Relaxed surfaces of BiIn2O3F3 (Pca21)

Miller indices refer to the conventional cell with roughly a = 5.4 Å, b = 16.1 Å, c = 5.5 Å. A slab's termination, or an adsorbate's site, needn't be the most stable one. Unless it was free, the lattice is the bulk crystal's, which may come from another functional.

A (010) slab (4 Bi, 12 F, 8 In and 12 O atoms), relaxed in r2SCAN:
36
Lattice="5.4221 0 0 0 5.4762 0 0 0 28.9205" pbc="T T F"
F 5.112 1 7.272
F 3.021 3.738 7.272
Bi 2.833 1.507 8.121
Bi 5.3 4.245 8.121
O 1.373 2.71 9.271
O 1.338 5.448 9.271
O 4.067 2.693 9.497
O 4.066 5.431 9.497
In 0.116 1.368 10.338
In 2.595 4.106 10.338
F 1.965 1.152 11.609
F 0.746 3.891 11.609
F 4.664 1.277 12.235
F 3.469 4.015 12.235
In 2.827 1.238 13.511
In 5.307 3.976 13.511
O 1.357 2.607 14.297
O 1.354 5.346 14.297
O 4.068 2.607 14.623
O 4.065 5.346 14.623
In 0.116 1.238 15.41
In 2.596 3.976 15.41
F 1.953 1.277 16.685
F 0.758 4.015 16.685
F 4.676 1.152 17.312
F 3.457 3.891 17.312
In 2.827 1.368 18.582
In 5.306 4.106 18.582
O 1.356 2.693 19.424
O 1.355 5.431 19.424
O 4.084 2.71 19.649
O 4.049 5.448 19.649
Bi 0.122 1.507 20.799
Bi 2.589 4.245 20.799
F 2.401 1 21.649
F 0.31 3.738 21.649
